Relaxed structures: Na4CaCS

One point defect at a time was put into Na4CaCS: C vacancy; C-on-S antisite; Ca vacancy. The perfect cell has 28 atoms. Its lattice was held, and the atoms relaxed.

A neutral C vacancy in Na4CaCS (P-6m2), 28-atom cell, relaxed in PBEsol (GPAW):
{"group": "P-6m2", "cell": {"a": 8.982, "c": 8.601}, "sites": [["C", "3k", 0.5003, 0.0006, 0.5], ["Ca", "1d", "1/3", "2/3", 0.5], ["Ca", "3k", 0.3543, 0.1771, 0.5], ["Na", "2g", 0, 0, 0.1466], ["Na", "2i", "2/3", "1/3", 0.3053], ["Na", "6n", 0.1716, 0.3431, 0.3117], ["Na", "6n", 0.5002, 0.0004, 0.1522], ["S", "1e", "2/3", "1/3", 0], ["S", "3j", 0.1689, 0.3378, 0]]}

A neutral C-on-S antisite in Na4CaCS (P-6m2), 28-atom cell, relaxed in PBEsol (GPAW):
{"group": "P-6m2", "cell": {"a": 8.982, "c": 8.601}, "sites": [["C", "1a", 0, 0, 0], ["C", "1d", "1/3", "2/3", 0.5], ["C", "3k", 0.3356, 0.1678, 0.5], ["Ca", "1f", "2/3", "1/3", 0.5], ["Ca", "3k", 0.1643, 0.3287, 0.5], ["Na", "2g", 0, 0, 0.3038], ["Na", "2h", "1/3", "2/3", 0.1539], ["Na", "6n", 0.3235, 0.1618, 0.151], ["Na", "6n", 0.5005, 0.0009, 0.3165], ["S", "3j", 0.0004, 0.5002, 0]]}

A neutral Ca vacancy in Na4CaCS (P-6m2), 28-atom cell, relaxed in PBEsol (GPAW):
{"group": "P-6m2", "cell": {"a": 8.982, "c": 8.601}, "sites": [["C", "1f", "2/3", "1/3", 0.5], ["C", "3k", 0.1787, 0.3574, 0.5], ["Ca", "3k", 0.5098, 0.0196, 0.5], ["Na", "2h", "1/3", "2/3", 0.3312], ["Na", "2i", "2/3", "1/3", 0.1667], ["Na", "6n", 0.1742, 0.3485, 0.1501], ["Na", "6n", 0.2515, 0.1257, 0.3344], ["S", "1c", "1/3", "2/3", 0], ["S", "3j", 0.3243, 0.1622, 0]]}
